Relaxed structures from a DFT study of interstitial H near the interface of Si3N4 on Si(001)

They can include metastable forms and reference structures, such as a clean host or a free molecule. Learned potentials proposed many of the starting structures, and made any amorphous part.

A periodic cell (H19N72Si163, charge -1), relaxed in r2SCAN:
254
Lattice="11.5491 0 0 0 11.5491 0 0.5542 0.4135 28.1478" pbc="T T T"
N 6.861 3.533 0.022
Si 6.558 8.951 0.03
N 11.4 5.028 0.09
N 6.553 10.639 0.111
H 0.112 5.989 0.275
N 4.037 3.93 0.46
N 4.155 0.224 0.564
Si 9.711 0.459 0.789
Si 9.918 4.563 0.974
Si 9.714 8.472 0.962
Si 2.479 3.456 1.14
Si 5.64 3.798 1.208
Si 2.547 11.517 1.229
Si 2.817 7.723 1.323
Si 5.645 11.415 1.402
Si 5.213 7.834 1.538
Si 9.966 2.369 2.211
Si 2.128 5.662 2.341
Si 9.77 6.393 2.372
Si 5.887 5.808 2.503
Si 9.633 10.206 2.477
Si 5.994 1.916 2.57
Si 2.167 9.636 2.571
Si 2.268 1.802 2.7
Si 5.72 9.678 2.921
Si 8.037 2.159 3.72
Si 0.187 6.054 3.698
Si 0.202 2.145 3.783
Si 7.875 6.049 3.768
Si 0.103 9.881 3.763
Si 3.97 5.77 3.885
Si 7.828 9.847 3.948
Si 4.148 1.927 4.051
Si 3.845 9.732 4.215
Si 0.189 4.105 5.106
Si 7.934 4.075 5.113
Si 0.174 7.924 5.14
Si 0.17 0.221 5.191
Si 7.898 0.267 5.224
Si 7.858 7.885 5.239
Si 4.053 3.924 5.299
Si 3.957 7.699 5.317
Si 4.011 0.119 5.49
Si 9.835 4.053 6.512
Si 9.815 0.175 6.599
Si 2.07 4.027 6.561
Si 6.027 4.027 6.56
Si 2.029 7.843 6.613
Si 5.938 7.835 6.6
Si 9.817 7.856 6.551
Si 2.02 0.198 6.687
Si 6.019 0.182 6.684
Si 9.821 2.146 7.916
Si 9.825 5.943 7.93
Si 2.047 2.148 7.986
Si 5.987 2.142 7.981
Si 2.065 5.927 7.959
Si 5.981 5.927 7.96
Si 2.076 9.764 7.976
Si 5.982 9.752 7.976
Si 9.816 9.764 7.951
Si 4.018 2.149 9.296
Si 7.92 2.143 9.319
Si 7.906 5.941 9.309
Si 11.721 5.925 9.335
Si 4.021 5.95 9.287
Si 7.896 9.735 9.341
Si 4.029 9.77 9.308
Si 11.696 2.144 9.351
Si 11.726 9.741 9.354
Si 4.027 0.18 10.599
Si 7.907 0.178 10.609
Si 11.726 0.17 10.631
Si 4.011 4.064 10.684
Si 7.901 4.061 10.716
Si 11.728 4.055 10.743
Si 4.029 7.84 10.7
Si 7.897 7.811 10.736
Si 11.738 7.81 10.744
Si 5.963 0.213 11.924
Si 2.115 0.199 11.964
Si 5.934 4.075 12.042
Si 9.812 11.667 11.979
Si 2.123 4.069 12.1
Si 9.815 4.057 12.098
Si 2.128 7.826 12.118
Si 5.943 7.811 12.089
Si 9.816 7.79 12.117
Si 9.844 2.049 13.287
Si 5.905 2.119 13.315
Si 2.075 9.844 13.33
Si 6.01 9.847 13.264
Si 2.147 2.097 13.362
Si 9.839 9.761 13.379
Si 2.148 5.926 13.598
Si 5.892 5.902 13.561
Si 9.814 5.914 13.586
Si 7.88 1.999 14.53
Si 4.07 9.985 14.532
Si 11.754 1.969 14.641
Si 7.89 9.735 14.677
Si 4.041 2.179 14.779
Si 11.742 9.848 14.762
Si 7.825 5.833 14.917
Si 11.767 5.93 14.981
Si 4.031 5.913 15.117
Si 7.943 11.709 15.94
Si 4.114 8.213 15.975
Si 4.105 0.237 16.054
Si 7.882 3.726 16.073
Si 11.718 3.797 16.078
Si 7.777 7.855 16.142
Si 11.847 7.987 16.228
Si 0.357 11.746 16.164
Si 3.987 3.781 16.573
H 9.619 9.785 17.129
Si 9.809 0.663 17.246
Si 9.814 3.14 17.279
Si 9.748 8.295 17.299
Si 6.094 11.691 17.348
Si 2.346 8.67 17.405
Si 5.909 8.524 17.455
Si 6.178 3.207 17.628
Si 1.765 3.315 17.742
Si 2.476 0.292 17.761
N 6.102 10.124 18.156
N 2.118 10.179 18.301
N 6.312 1.547 18.433
N 1.556 1.711 18.517
N 2.749 7.415 18.56
H 3.624 0.51 18.75
N 5.644 7.373 18.738
H 6.366 6.659 18.798
N 9.802 4 18.87
N 6.648 4.333 18.933
N 1.316 4.554 18.943
H 11.562 7.172 18.926
H 6.83 10.082 18.881
N 4.011 5.095 19.436
Si 4.166 6.829 19.403
Si 9.927 11.167 19.389
N 11.119 9.888 19.457
Si 1.337 7.319 19.558
Si 9.813 8.72 19.604
Si 8.223 4.065 19.66
Si 11.32 4.263 19.762
Si 1.233 10.131 19.8
Si 0.752 1.388 20.056
N 8.733 10.084 20.107
Si 6.414 1.68 20.191
Si 5.367 4.295 20.172
N 10.645 0.869 20.263
Si 2.462 4.887 20.261
H 10.015 1.648 20.422
N 7.816 2.622 20.613
N 1.591 8.714 20.585
N 5.102 2.699 20.68
N 0.48 2.946 20.673
N 1.744 6.321 20.836
H 4.003 10.301 20.841
N 1.567 11.536 20.805
N 9.286 7.769 20.984
H 6.123 8.667 21.027
N 8.38 5.054 21.077
N 4.155 7.168 21.185
N 10.936 5.088 21.274
N 5.991 0.561 21.494
Si 2.576 7.718 21.534
H 6.511 5.786 21.591
Si 8.342 9.226 21.582
N 5.778 5.09 21.659
Si 9.578 6.158 21.672
N 6.615 9.218 21.73
N 3.089 4.366 21.812
N 3.98 10.399 21.861
Si 8.281 3.596 21.987
Si 4.877 1.794 22.133
Si 11.233 3.51 22.051
Si 4.282 5.696 22.202
Si 2.642 11.474 22.208
Si 5.692 10.574 22.272
N 3.163 1.574 22.357
N 9.77 2.796 22.386
H 11.596 8.719 22.426
Si 2.495 3.104 22.829
H 11.021 11.578 22.789
N 11.308 7.977 23.053
N 2.417 8.069 23.124
N 0.809 3.049 23.22
N 8.959 9.547 23.221
N 9.274 6.426 23.41
N 7.974 3.815 23.707
N 8.217 0.948 23.849
N 5.433 2.033 23.8
Si 9.812 8.092 23.815
N 2.096 10.836 23.799
N 10.889 11.531 23.801
Si 9.092 2.423 23.899
N 4.215 5.94 23.911
Si 1.102 7.43 23.932
N 6.045 10.823 23.989
N 1.35 5.787 24.096
H 4.437 7.926 24.228
Si 9.226 11.085 24.164
Si 2.666 9.247 24.312
Si 6.58 0.882 24.426
N 3.073 3.524 24.372
H 0.587 5.272 24.522
Si 8.382 5.333 24.469
Si 2.82 5.198 24.739
N 4.301 8.821 24.69
Si 11.973 2.74 24.838
Si 0.797 11.537 24.761
N 7.033 6.303 24.883
Si 5.488 5.636 25.012
N 10.264 2.511 25.072
Si 4.462 2.793 25.055
N 1.405 8.431 25.33
Si 5.556 9.773 25.273
N 1.286 1.483 25.529
N 10.094 8.397 25.545
N 5.235 4.133 25.785
N 8.808 10.838 25.845
N 11.938 4.078 25.906
N 9.11 4.895 26.004
N 11.884 10.714 26.137
N 6.573 1.007 26.175
Si 10.295 3.726 26.245
N 3.922 1.728 26.305
N 6.981 8.84 26.276
Si 11.66 9.036 26.253
Si 8.819 9.226 26.343
Si 6.761 7.076 26.439
N 2.81 5.332 26.483
N 4.749 10.577 26.514
N 5.187 6.514 26.569
Si 2.304 1.714 26.93
Si 5.035 0.633 26.989
H 4.033 10.037 26.981
Si 7.999 11.938 27.017
Si 4.438 5.056 27.064
Si 1.413 4.571 27.156
H 10.237 3.262 27.629
Si 8.581 5.089 27.673
N 7.784 6.586 27.686
Si 11.995 11.076 27.814
N 9.03 1.326 27.893
N 2.055 3.177 27.935
H 2.988 8.318 28.04
N 11.601 9.249 28.021
N 2.036 11.88 27.987
H 7.755 2.979 28.113
H 8.38 7.316 28.065
N 8.841 9.003 28.055

A periodic cell (H19N72Si163, charge +1), relaxed in r2SCAN:
254
Lattice="11.5491 0 0 0 11.5491 0 0.5542 0.4135 28.1478" pbc="T T T"
N 6.856 3.53 0.025
N 11.396 5.032 0.086
Si 6.569 8.949 0.061
N 6.552 10.637 0.118
H 0.118 5.987 0.291
N 4.04 3.931 0.469
N 4.156 0.212 0.576
Si 9.714 0.458 0.805
Si 9.922 4.557 0.983
Si 9.722 8.465 0.977
Si 2.479 3.464 1.155
Si 5.644 3.797 1.222
Si 2.546 11.517 1.246
Si 2.814 7.727 1.327
Si 5.647 11.413 1.419
Si 5.21 7.83 1.55
Si 9.968 2.369 2.222
Si 2.125 5.667 2.347
Si 9.768 6.389 2.378
Si 5.887 5.806 2.513
Si 9.631 10.204 2.485
Si 5.993 1.916 2.582
Si 2.162 9.636 2.58
Si 2.266 1.805 2.709
Si 5.719 9.675 2.933
Si 8.037 2.162 3.728
Si 0.184 6.056 3.703
Si 0.2 2.148 3.792
Si 7.874 6.051 3.776
Si 0.099 9.884 3.771
Si 3.966 5.771 3.89
Si 7.826 9.848 3.956
Si 4.146 1.93 4.059
Si 3.84 9.734 4.222
Si 0.181 4.109 5.112
Si 7.929 4.079 5.119
Si 0.165 7.926 5.143
Si 0.164 0.224 5.197
Si 7.893 0.27 5.229
Si 7.853 7.887 5.244
Si 4.046 3.927 5.303
Si 3.949 7.7 5.32
Si 4.005 0.121 5.495
Si 9.827 4.06 6.518
Si 9.808 0.18 6.603
Si 2.062 4.032 6.563
Si 6.019 4.032 6.561
Si 2.02 7.847 6.613
Si 5.93 7.839 6.6
Si 9.809 7.86 6.555
Si 2.012 0.202 6.689
Si 6.012 0.186 6.686
Si 9.811 2.152 7.916
Si 9.812 5.95 7.937
Si 5.976 2.148 7.98
Si 2.037 2.154 7.985
Si 2.053 5.933 7.958
Si 5.967 5.932 7.959
Si 2.066 9.768 7.974
Si 5.971 9.756 7.974
Si 9.805 9.769 7.952
Si 4.007 2.156 9.292
Si 7.909 2.151 9.315
Si 11.685 2.152 9.348
Si 7.886 5.949 9.311
Si 11.71 5.933 9.336
Si 4.007 5.958 9.283
Si 7.883 9.74 9.339
Si 4.018 9.775 9.304
Si 11.715 9.746 9.351
Si 4.016 0.186 10.591
Si 7.891 0.184 10.6
Si 11.715 0.177 10.623
Si 3.997 4.072 10.676
Si 7.88 4.068 10.712
Si 11.714 4.062 10.739
Si 4.014 7.847 10.695
Si 7.871 7.82 10.738
Si 11.726 7.818 10.743
Si 5.949 0.224 11.917
Si 2.103 0.205 11.952
Si 5.913 4.087 12.037
Si 9.798 11.673 11.963
Si 2.11 4.081 12.092
Si 9.796 4.073 12.088
Si 2.118 7.832 12.116
Si 5.916 7.83 12.096
Si 9.796 7.785 12.104
Si 2.145 2.104 13.346
Si 5.882 2.129 13.306
Si 9.806 2.061 13.261
Si 9.796 9.759 13.349
Si 2.074 9.856 13.325
Si 5.976 9.872 13.272
Si 2.14 5.932 13.595
Si 5.881 5.914 13.553
Si 9.803 5.92 13.589
Si 7.854 2.023 14.521
Si 11.728 2.023 14.587
Si 4.046 10.022 14.566
Si 7.863 9.739 14.669
Si 11.709 9.778 14.708
Si 4.025 2.193 14.781
Si 7.81 5.85 14.912
Si 11.764 5.926 14.981
Si 4.026 5.929 15.106
Si 7.848 11.721 15.912
Si 4.126 8.221 15.969
Si 11.64 11.725 16.014
Si 4.012 0.283 16.118
Si 7.875 3.747 16.066
Si 11.72 3.792 16.09
Si 7.77 7.869 16.141
Si 11.842 7.977 16.24
Si 3.999 3.808 16.558
H 9.612 9.787 17.142
Si 9.68 0.68 17.274
Si 9.802 3.154 17.274
Si 9.742 8.296 17.298
Si 2.361 8.678 17.386
Si 6.028 11.701 17.373
Si 1.991 11.786 17.388
Si 5.912 8.538 17.46
Si 6.178 3.229 17.625
Si 1.812 3.311 17.722
N 6.074 10.14 18.182
N 2.115 10.249 18.255
N 6.28 1.555 18.444
N 1.625 1.635 18.49
N 2.778 7.444 18.557
H 6.398 6.685 18.811
N 5.67 7.393 18.751
N 9.821 3.998 18.87
N 6.665 4.341 18.938
N 1.348 4.524 18.944
H 11.586 7.192 18.907
H 6.826 10.103 18.882
N 4.035 5.114 19.438
Si 4.194 6.851 19.405
N 11.129 9.891 19.437
Si 9.912 11.146 19.384
Si 1.359 7.348 19.541
Si 9.823 8.702 19.603
Si 8.244 4.073 19.661
Si 11.342 4.249 19.754
Si 1.24 10.145 19.77
Si 0.736 1.36 20.025
N 8.743 10.064 20.111
N 10.643 0.854 20.239
Si 6.445 1.685 20.185
Si 5.394 4.319 20.175
Si 2.481 4.922 20.244
H 10.02 1.635 20.422
N 7.84 2.621 20.602
N 1.638 8.748 20.557
N 5.128 2.711 20.697
N 0.507 2.912 20.658
N 1.749 6.346 20.82
H 4.038 10.27 20.843
N 1.593 11.54 20.802
N 9.31 7.756 20.985
H 6.152 8.688 21.001
N 8.406 5.046 21.083
H 3.048 1.787 21.184
N 4.165 7.186 21.188
N 10.964 5.062 21.269
N 6.028 0.566 21.503
Si 2.585 7.734 21.531
H 6.548 5.778 21.618
Si 8.365 9.211 21.595
N 5.793 5.104 21.664
Si 9.607 6.15 21.683
N 6.635 9.214 21.73
N 3.1 4.394 21.797
N 4.011 10.402 21.857
Si 11.243 3.484 22.037
Si 8.312 3.586 21.987
N 3.174 1.62 22.192
Si 5.002 1.823 22.166
Si 4.308 5.728 22.21
Si 2.628 11.379 22.216
Si 5.729 10.565 22.294
N 9.788 2.766 22.381
H 11.594 8.748 22.471
H 11.029 11.574 22.795
Si 2.48 3.211 22.852
N 11.315 7.963 23.05
N 2.419 8.094 23.117
N 0.821 3.052 23.217
N 8.976 9.535 23.227
N 9.296 6.409 23.417
N 7.988 3.8 23.699
N 5.411 1.994 23.83
Si 9.825 8.078 23.834
N 2.133 10.857 23.812
N 10.905 11.518 23.805
N 8.225 0.938 23.855
Si 9.104 2.411 23.905
N 4.229 5.942 23.917
Si 1.114 7.433 23.932
N 6.064 10.808 24.001
N 1.376 5.788 24.091
H 4.458 7.918 24.223
Si 9.237 11.072 24.178
Si 2.689 9.237 24.34
N 3.098 3.521 24.374
Si 6.601 0.855 24.461
H 0.615 5.281 24.54
Si 8.395 5.32 24.479
N 4.323 8.812 24.686
Si 11.981 2.744 24.847
Si 2.84 5.214 24.761
Si 0.801 11.547 24.78
N 7.049 6.298 24.883
Si 5.505 5.638 25.024
N 10.28 2.508 25.07
Si 4.471 2.791 25.097
N 1.416 8.437 25.328
Si 5.577 9.754 25.296
N 1.308 1.49 25.524
N 10.106 8.396 25.554
N 5.246 4.135 25.793
N 11.949 4.087 25.899
N 8.813 10.833 25.852
N 9.112 4.875 26.009
N 11.9 10.714 26.146
N 6.578 1.004 26.19
N 3.927 1.724 26.322
Si 10.307 3.721 26.255
N 6.988 8.836 26.276
Si 11.669 9.037 26.269
Si 6.777 7.075 26.446
Si 8.825 9.221 26.358
N 2.821 5.333 26.491
N 4.741 10.574 26.506
N 5.2 6.515 26.569
Si 5.038 0.621 27.011
Si 2.307 1.716 26.953
H 4.066 10.017 27.014
Si 8.009 11.934 27.038
Si 4.451 5.062 27.083
Si 1.416 4.575 27.166
H 10.272 3.245 27.634
Si 8.586 5.079 27.685
N 7.802 6.583 27.685
Si 11.999 11.076 27.832
N 9.042 1.328 27.896
N 2.058 3.181 27.937
H 2.991 8.327 28.042
N 11.606 9.248 28.029
N 2.039 11.881 27.996
H 7.753 2.977 28.123
H 8.39 7.31 28.081
N 8.848 9.002 28.065

A periodic cell (H19N72Si163, charge +1), relaxed in r2SCAN:
254
Lattice="11.5491 0 0 0 11.5491 0 0.5542 0.4135 28.1478" pbc="T T T"
N 6.862 3.528 0.029
Si 6.561 8.95 0.043
N 11.405 5.025 0.093
N 6.556 10.638 0.12
H 0.107 5.992 0.265
N 4.039 3.932 0.465
N 4.159 0.224 0.572
Si 9.716 0.458 0.796
Si 9.925 4.557 0.978
Si 9.718 8.468 0.972
Si 2.482 3.457 1.145
Si 5.642 3.797 1.213
Si 2.552 11.518 1.237
Si 2.816 7.723 1.328
Si 5.648 11.415 1.411
Si 5.212 7.833 1.546
Si 9.97 2.369 2.217
Si 2.128 5.662 2.344
Si 9.772 6.39 2.376
Si 5.888 5.808 2.507
Si 9.634 10.206 2.484
Si 5.996 1.917 2.577
Si 2.168 9.636 2.577
Si 2.271 1.804 2.707
Si 5.72 9.678 2.928
Si 8.04 2.163 3.724
Si 0.188 6.056 3.7
Si 0.204 2.148 3.788
Si 7.876 6.051 3.771
Si 0.103 9.884 3.766
Si 3.971 5.771 3.887
Si 7.828 9.849 3.953
Si 4.152 1.93 4.056
Si 3.846 9.734 4.22
Si 0.188 4.109 5.109
Si 7.934 4.081 5.117
Si 0.172 7.927 5.14
Si 0.169 0.224 5.193
Si 7.898 0.271 5.225
Si 7.857 7.886 5.241
Si 4.054 3.928 5.302
Si 3.957 7.699 5.319
Si 4.011 0.121 5.494
Si 9.834 4.061 6.515
Si 9.814 0.18 6.599
Si 2.07 4.032 6.56
Si 6.027 4.034 6.564
Si 2.028 7.848 6.611
Si 5.937 7.838 6.602
Si 9.815 7.86 6.551
Si 2.018 0.203 6.686
Si 6.019 0.187 6.685
Si 9.818 2.153 7.914
Si 9.822 5.951 7.935
Si 9.812 9.769 7.949
Si 5.983 2.148 7.98
Si 2.046 2.154 7.982
Si 2.064 5.933 7.955
Si 5.976 5.934 7.967
Si 2.075 9.769 7.971
Si 5.979 9.757 7.975
Si 4.013 2.157 9.294
Si 7.918 2.153 9.315
Si 11.694 2.154 9.344
Si 11.723 5.933 9.331
Si 4.014 5.959 9.289
Si 7.902 5.952 9.317
Si 7.893 9.741 9.339
Si 11.725 9.745 9.346
Si 4.026 9.775 9.304
Si 4.028 0.186 10.591
Si 7.897 0.187 10.601
Si 11.727 0.177 10.616
Si 4.005 4.07 10.681
Si 7.888 4.066 10.717
Si 11.729 4.064 10.736
Si 7.884 7.828 10.745
Si 11.744 7.818 10.739
Si 4.023 7.851 10.701
Si 2.111 0.205 11.949
Si 5.958 0.225 11.923
Si 5.922 4.088 12.043
Si 9.814 11.676 11.959
Si 2.118 4.084 12.099
Si 9.815 4.087 12.085
Si 2.126 7.83 12.126
Si 5.927 7.827 12.1
Si 9.823 7.782 12.105
Si 2.167 2.098 13.343
Si 5.883 2.128 13.311
Si 9.8 2.064 13.251
Si 9.803 9.769 13.348
Si 2.092 9.864 13.327
Si 5.986 9.87 13.272
Si 2.15 5.932 13.609
Si 5.882 5.914 13.56
Si 9.813 5.924 13.597
Si 7.862 2.033 14.525
Si 11.752 2.06 14.59
Si 4.062 10.004 14.577
Si 7.877 9.719 14.671
Si 11.743 9.743 14.734
Si 4.033 2.212 14.8
Si 7.815 5.848 14.909
Si 11.77 5.93 14.992
Si 4.031 5.924 15.124
Si 7.9 11.711 15.881
Si 11.335 11.733 15.865
Si 4.117 8.215 15.986
Si 4.084 0.282 16.09
Si 7.868 3.754 16.072
Si 11.725 3.802 16.114
Si 7.769 7.855 16.147
Si 11.834 7.967 16.283
Si 4.003 3.811 16.59
H 9.602 9.784 17.137
Si 9.793 3.191 17.288
Si 9.725 8.297 17.318
Si 9.651 0.73 17.354
Si 2.356 8.699 17.405
Si 6.101 11.707 17.369
Si 5.911 8.529 17.463
Si 6.188 3.223 17.645
Si 1.814 3.294 17.736
Si 2.77 0.302 18.061
N 6.098 10.14 18.154
N 2.077 10.254 18.264
N 6.331 1.552 18.437
N 1.629 1.63 18.481
N 2.767 7.439 18.548
N 5.653 7.393 18.749
N 9.808 4.018 18.872
N 6.66 4.34 18.942
N 1.341 4.517 18.939
H 6.404 6.719 18.868
H 11.583 7.16 18.896
H 6.766 10.095 18.933
H 3.836 0.441 19.09
N 4.024 5.1 19.424
Si 4.177 6.836 19.41
N 11.102 9.874 19.444
Si 9.906 11.133 19.438
Si 1.351 7.32 19.541
Si 9.792 8.696 19.625
Si 8.23 4.072 19.679
Si 11.336 4.255 19.765
Si 1.207 10.132 19.803
Si 0.762 1.367 20.051
N 8.723 10.067 20.135
N 10.648 0.873 20.212
Si 6.431 1.68 20.211
Si 5.375 4.3 20.183
Si 2.481 4.888 20.26
H 10.025 1.641 20.444
N 7.836 2.616 20.608
N 1.608 8.719 20.556
N 5.115 2.698 20.679
N 0.49 2.921 20.654
N 1.75 6.322 20.815
N 1.571 11.529 20.799
H 4.014 10.288 20.855
N 9.279 7.749 20.992
N 8.396 5.044 21.095
H 6.103 8.627 21.078
N 4.155 7.171 21.182
N 10.955 5.067 21.274
N 5.998 0.553 21.493
Si 2.575 7.72 21.533
H 6.531 5.779 21.61
Si 8.334 9.2 21.62
N 5.783 5.099 21.659
Si 9.598 6.144 21.696
N 6.61 9.205 21.747
N 3.101 4.366 21.804
N 3.985 10.395 21.871
Si 11.248 3.484 22.05
Si 8.303 3.58 21.999
Si 4.888 1.789 22.143
Si 4.29 5.701 22.214
Si 2.653 11.469 22.23
N 3.171 1.572 22.342
Si 5.697 10.568 22.293
N 9.787 2.764 22.379
H 11.595 8.769 22.507
Si 2.51 3.102 22.831
H 11.029 11.551 22.803
N 11.306 7.962 23.048
N 2.411 8.075 23.117
N 0.826 3.033 23.212
N 8.965 9.529 23.236
N 9.294 6.408 23.425
N 7.996 3.799 23.708
N 5.441 2.027 23.802
Si 9.822 8.075 23.841
N 2.098 10.834 23.801
N 10.894 11.512 23.812
N 8.225 0.935 23.852
Si 9.109 2.404 23.906
N 4.221 5.942 23.915
Si 1.105 7.423 23.936
N 6.051 10.82 23.999
N 1.361 5.78 24.085
H 4.439 7.917 24.241
Si 9.23 11.074 24.182
Si 2.671 9.242 24.32
Si 6.589 0.878 24.439
N 3.086 3.522 24.369
H 0.6 5.267 24.524
Si 8.392 5.317 24.485
Si 2.828 5.196 24.745
N 4.306 8.82 24.687
Si 11.99 2.739 24.839
Si 0.802 11.535 24.776
N 7.045 6.295 24.885
Si 5.498 5.635 25.019
N 10.283 2.504 25.071
Si 4.471 2.79 25.064
N 1.407 8.428 25.328
Si 5.561 9.765 25.287
N 1.3 1.48 25.53
N 10.101 8.392 25.56
N 5.242 4.132 25.787
N 11.95 4.08 25.899
N 8.813 10.832 25.856
N 9.116 4.876 26.013
N 11.895 10.709 26.148
N 6.58 1.006 26.182
N 3.929 1.726 26.309
Si 10.31 3.716 26.252
N 6.986 8.836 26.281
Si 11.668 9.031 26.268
Si 6.771 7.071 26.444
Si 8.822 9.221 26.358
N 2.816 5.331 26.484
N 4.751 10.575 26.52
N 5.195 6.514 26.568
Si 2.311 1.712 26.939
Si 5.041 0.63 26.998
H 4.042 10.033 26.997
Si 8.005 11.937 27.029
Si 4.445 5.056 27.07
Si 1.419 4.571 27.159
H 10.269 3.252 27.636
Si 8.586 5.08 27.682
N 7.795 6.58 27.689
Si 12.003 11.073 27.827
N 9.038 1.327 27.898
N 2.06 3.177 27.938
H 2.988 8.321 28.045
N 11.607 9.244 28.033
N 2.042 11.88 27.995
H 7.755 2.974 28.121
H 8.385 7.31 28.077
N 8.844 9 28.068
